Relaxed structures: Pm-3m ScAl3(110) on F-43m BeS(110)

3 cells of ScAl3(110) on 4 of BeS(110), with [1-11] along [1-10]; the film is strained by −2.6% and −2.6% in the plane and +1.6% along its normal. The learned potential PET-MAD placed the film on the substrate, for up to three pairs of terminations. DFT then relaxed up to 6 Å on each side of the interface, with the rest of the substrate held and the rest of the film rigid, and the same atoms of each slab alone.

The interface (36 Al, 44 Be, 44 S and 12 Sc atoms), relaxed in r2SCAN+rVV10:
136
Lattice="6.8798 0 0 0 9.7294 0 0 0 43.2" pbc="T T F"
S 1.717 3.59 6.857
S 5.157 3.59 6.857
S 1.717 8.455 6.857
S 5.157 8.455 6.857
Be 3.438 4.526 7.348
Be 6.877 4.526 7.348
Be 3.438 9.39 7.348
Be 6.877 9.39 7.348
Be 1.722 2.434 8.607
Be 5.162 2.434 8.607
Be 1.722 7.299 8.607
Be 5.162 7.299 8.607
S 0.002 1.22 8.665
S 3.441 1.22 8.665
S 0.002 6.085 8.665
S 3.441 6.085 8.665
S 1.72 3.641 10.363
S 5.16 3.641 10.363
Be 0.001 4.861 10.394
Be 3.441 4.861 10.394
S 1.72 8.506 10.363
S 5.16 8.506 10.363
Be 0.001 9.726 10.394
Be 3.441 9.726 10.394
S 0 1.216 12.087
S 3.44 1.216 12.087
Be 1.72 2.432 12.087
Be 5.16 2.432 12.087
S 0 6.081 12.087
S 3.44 6.081 12.087
Be 1.72 7.297 12.087
Be 5.16 7.297 12.087
Be 0 0 13.807
Be 3.44 0 13.807
S 1.72 3.649 13.807
S 5.16 3.649 13.807
Be 0 4.865 13.807
Be 3.44 4.865 13.807
S 1.72 8.513 13.807
S 5.16 8.513 13.807
S 0 1.216 15.527
S 3.44 1.216 15.527
Be 1.72 2.432 15.527
Be 5.16 2.432 15.527
S 0 6.081 15.527
S 3.44 6.081 15.527
Be 1.72 7.297 15.527
Be 5.16 7.297 15.527
Be 0 0 17.247
Be 3.44 0 17.247
S 1.72 3.649 17.247
S 5.16 3.649 17.247
Be 0 4.865 17.247
Be 3.44 4.865 17.247
S 1.72 8.513 17.247
S 5.16 8.513 17.247
S 0 1.216 18.966
S 3.44 1.216 18.966
Be 1.72 2.432 18.966
Be 5.16 2.432 18.966
S 0 6.081 18.966
S 3.44 6.081 18.966
Be 1.72 7.297 18.966
Be 5.16 7.297 18.966
Be 3.421 0.017 20.686
S 5.16 3.606 20.692
S 1.715 3.651 20.671
Be 3.449 4.846 20.679
Be 6.863 4.841 20.654
S 1.727 8.506 20.672
S 5.146 8.539 20.666
Be 0.015 9.723 20.695
S 6.844 6.113 22.31
Be 5.137 7.298 22.337
S 3.396 1.216 22.428
Be 5.18 2.324 22.383
Be 1.686 2.475 22.399
S 3.455 6.044 22.41
Be 1.716 7.26 22.361
S 0.047 1.168 22.463
Be 6.805 4.966 24.006
S 5.19 8.559 24.046
S 5.24 3.56 24.076
S 1.621 3.754 24.102
Be 3.487 4.731 24.065
S 1.729 8.276 24.146
Be 3.277 9.686 24.103
Be 0.139 9.634 24.196
Al 6.162 6.715 25.87
Sc 2.155 6.166 26.042
Sc 0.072 2.802 26.091
Al 2.475 1.128 26.187
Al 4.496 4.559 26.267
Sc 4.74 9.253 26.363
Al 0.172 0.361 27.547
Al 2.363 3.58 27.624
Al 4.683 2.008 27.66
Al 2.388 8.507 27.726
Al 0.147 5.093 27.805
Al 4.487 6.879 27.806
Sc 0.06 7.631 29.047
Al 0.082 2.735 29.116
Al 2.339 6.012 29.135
Sc 2.398 1.173 29.169
Sc 4.666 4.391 29.179
Al 4.687 9.274 29.188
Al 0.096 0.334 30.604
Al 4.685 1.96 30.606
Al 2.352 3.604 30.583
Al 0.09 5.199 30.616
Al 4.67 6.836 30.618
Al 2.379 8.438 30.572
Al 2.381 1.15 32.088
Sc 0.087 2.773 32.093
Al 4.674 4.393 32.088
Sc 2.38 6.017 32.093
Al 0.088 7.636 32.088
Sc 4.673 9.26 32.093
Al 0.071 0.351 33.578
Al 4.689 1.952 33.575
Al 2.364 3.595 33.578
Al 0.102 5.195 33.575
Al 4.658 6.838 33.578
Al 2.396 8.438 33.575
Sc 2.38 1.151 34.965
Sc 4.673 4.394 34.965
Sc 0.087 7.637 34.965
Al 0.086 2.771 35.186
Al 2.379 6.014 35.186
Al 4.673 9.258 35.186
Al 0.045 0.37 36.461
Al 4.719 1.931 36.46
Al 2.338 3.614 36.461
Al 0.132 5.174 36.46
Al 4.631 6.857 36.461
Al 2.425 8.417 36.46

The strained slab of Pm-3m ScAl3(110) alone (36 Al and 12 Sc atoms), relaxed in r2SCAN+rVV10:
48
Lattice="6.8798 0 0 0 9.7294 0 0 0 24" pbc="T T F"
Al 2.361 1.08 6.922
Sc 0.068 2.702 6.872
Al 4.654 4.323 6.923
Sc 2.361 5.944 6.872
Al 0.068 7.566 6.922
Sc 4.655 9.188 6.872
Al 0.064 0.262 8.331
Al 4.658 1.897 8.33
Al 2.358 3.506 8.331
Al 0.072 5.14 8.33
Al 4.651 6.749 8.331
Al 2.365 8.383 8.33
Al 0.069 2.701 9.809
Al 2.362 5.944 9.809
Al 4.655 9.187 9.809
Sc 2.362 1.079 9.88
Sc 4.655 4.322 9.88
Sc 0.069 7.566 9.88
Al 0.055 0.283 11.27
Al 4.67 1.875 11.27
Al 2.348 3.526 11.27
Al 0.084 5.119 11.27
Al 4.641 6.769 11.27
Al 2.377 8.362 11.269
Al 2.364 1.077 12.763
Sc 0.069 2.701 12.767
Al 4.657 4.321 12.763
Sc 2.362 5.944 12.767
Al 0.07 7.564 12.763
Sc 4.656 9.187 12.767
Al 4.671 1.879 14.249
Al 0.085 5.122 14.249
Al 2.378 8.365 14.249
Al 0.054 0.279 14.253
Al 2.347 3.522 14.253
Al 4.64 6.765 14.253
Sc 2.363 1.078 15.639
Sc 4.656 4.321 15.639
Sc 0.069 7.564 15.639
Al 0.069 2.699 15.86
Al 2.362 5.942 15.86
Al 4.655 9.185 15.86
Al 0.027 0.298 17.136
Al 4.701 1.858 17.134
Al 2.321 3.541 17.136
Al 0.115 5.101 17.134
Al 4.614 6.784 17.136
Al 2.408 8.345 17.134

The interface (36 Al, 44 Be, 44 S and 12 Sc atoms), relaxed in r2SCAN+rVV10:
136
Lattice="6.8798 0 0 0 9.7294 0 0 0 43.2" pbc="T T F"
S 1.717 3.59 6.674
S 5.157 3.59 6.674
S 1.717 8.455 6.674
S 5.157 8.455 6.674
Be 3.438 4.526 7.165
Be 6.877 4.526 7.165
Be 3.438 9.39 7.165
Be 6.877 9.39 7.165
Be 1.722 2.434 8.424
Be 5.162 2.434 8.424
Be 1.722 7.299 8.424
Be 5.162 7.299 8.424
S 0.002 1.22 8.482
S 3.441 1.22 8.482
S 0.002 6.085 8.482
S 3.441 6.085 8.482
S 1.72 3.641 10.18
S 5.16 3.641 10.18
Be 0.001 4.861 10.211
Be 3.441 4.861 10.211
S 1.72 8.506 10.18
S 5.16 8.506 10.18
Be 0.001 9.726 10.211
Be 3.441 9.726 10.211
S 0 1.216 11.904
S 3.44 1.216 11.904
Be 1.72 2.432 11.904
Be 5.16 2.432 11.904
S 0 6.081 11.904
S 3.44 6.081 11.904
Be 1.72 7.297 11.904
Be 5.16 7.297 11.904
Be 0 0 13.624
Be 3.44 0 13.624
S 1.72 3.649 13.624
S 5.16 3.649 13.624
Be 0 4.865 13.624
Be 3.44 4.865 13.624
S 1.72 8.513 13.624
S 5.16 8.513 13.624
S 0 1.216 15.344
S 3.44 1.216 15.344
Be 1.72 2.432 15.344
Be 5.16 2.432 15.344
S 0 6.081 15.344
S 3.44 6.081 15.344
Be 1.72 7.297 15.344
Be 5.16 7.297 15.344
Be 0 0 17.064
Be 3.44 0 17.064
S 1.72 3.649 17.064
S 5.16 3.649 17.064
Be 0 4.865 17.064
Be 3.44 4.865 17.064
S 1.72 8.513 17.064
S 5.16 8.513 17.064
S 0 1.216 18.784
S 3.44 1.216 18.784
Be 1.72 2.432 18.784
Be 5.16 2.432 18.784
S 0 6.081 18.784
S 3.44 6.081 18.784
Be 1.72 7.297 18.784
Be 5.16 7.297 18.784
Be 3.442 0.013 20.517
S 1.729 3.648 20.498
S 5.16 3.643 20.505
Be 0.005 4.852 20.477
Be 3.443 4.869 20.51
S 1.726 8.519 20.495
S 5.156 8.51 20.498
Be 0 9.721 20.483
S 0.013 1.245 22.195
Be 1.742 2.433 22.222
Be 5.145 2.412 22.226
S 0.018 6.108 22.179
S 3.434 6.068 22.244
Be 1.757 7.302 22.212
Be 5.151 7.261 22.201
S 3.439 1.214 22.256
Be 6.864 4.683 23.603
Be 0.05 9.543 23.626
S 1.665 3.617 23.949
S 5.139 3.683 23.92
S 1.743 8.48 23.93
S 5.201 8.523 23.87
Be 3.389 4.846 23.967
Be 3.495 9.707 23.98
Al 3.4 0.995 26.239
Al 1.17 2.654 26.227
Al 1.183 7.501 26.184
Al 5.589 8.997 26.241
Al 5.637 4.14 26.292
Al 3.369 5.854 26.269
Al 5.664 1.769 27.527
Al 1.11 5.015 27.552
Al 3.366 8.254 27.602
Sc 1.047 0.16 27.773
Sc 5.709 6.628 27.795
Sc 3.382 3.389 27.883
Al 3.389 0.917 29.16
Al 1.074 2.583 29.208
Al 5.693 4.201 29.218
Al 3.372 5.86 29.168
Al 1.102 7.441 29.185
Al 5.667 9.068 29.191
Sc 5.673 1.762 30.64
Sc 1.094 5.012 30.646
Al 1.093 0.148 30.653
Al 3.383 3.389 30.684
Al 5.674 6.637 30.654
Sc 3.382 8.254 30.652
Al 3.391 0.953 32.145
Al 1.085 2.584 32.148
Al 5.685 4.196 32.145
Al 3.378 5.827 32.148
Al 1.098 7.439 32.145
Al 5.672 9.07 32.148
Sc 1.091 0.148 33.547
Sc 3.385 3.391 33.547
Sc 5.678 6.634 33.547
Al 5.677 1.768 33.626
Al 1.091 5.011 33.626
Al 3.384 8.254 33.626
Al 3.38 0.962 35.103
Al 1.095 2.578 35.102
Al 5.673 4.205 35.103
Al 3.389 5.821 35.102
Al 1.087 7.449 35.103
Al 5.682 9.064 35.102
Al 1.091 0.148 36.515
Al 3.384 3.392 36.515
Al 5.677 6.635 36.515
Sc 5.675 1.77 36.575
Sc 1.088 5.013 36.575
Sc 3.382 8.256 36.575

The strained slab of Pm-3m ScAl3(110) alone (36 Al and 12 Sc atoms), relaxed in r2SCAN+rVV10:
48
Lattice="6.8798 0 0 0 9.7294 0 0 0 24" pbc="T T F"
Al 3.443 0.939 6.862
Al 1.066 2.608 6.862
Al 5.737 4.183 6.862
Al 3.359 5.852 6.861
Al 1.15 7.426 6.862
Al 5.652 9.094 6.862
Al 5.694 1.773 8.142
Al 1.108 5.017 8.143
Al 3.401 8.26 8.143
Sc 1.108 0.152 8.36
Sc 3.401 3.396 8.36
Sc 5.695 6.639 8.361
Al 3.426 0.945 9.735
Al 1.084 2.602 9.735
Al 5.719 4.188 9.735
Al 3.377 5.846 9.735
Al 1.133 7.431 9.735
Al 5.67 9.089 9.735
Al 1.108 0.152 11.205
Sc 5.695 1.773 11.224
Al 3.401 3.396 11.205
Sc 1.108 5.016 11.225
Al 5.695 6.639 11.205
Sc 3.402 8.26 11.225
Al 3.408 0.958 12.706
Al 1.102 2.589 12.709
Al 5.701 4.201 12.706
Al 3.395 5.833 12.709
Al 1.115 7.444 12.706
Al 5.688 9.076 12.709
Sc 1.108 0.154 14.108
Sc 3.401 3.397 14.108
Sc 5.694 6.64 14.108
Al 5.694 1.774 14.187
Al 1.108 5.017 14.187
Al 3.401 8.26 14.187
Al 3.396 0.968 15.665
Al 1.112 2.583 15.663
Al 5.69 4.211 15.665
Al 3.405 5.826 15.663
Al 1.103 7.454 15.665
Al 5.698 9.069 15.663
Al 1.107 0.154 17.076
Sc 5.692 1.776 17.136
Al 3.401 3.397 17.076
Sc 1.105 5.019 17.136
Al 5.694 6.64 17.076
Sc 3.398 8.262 17.136
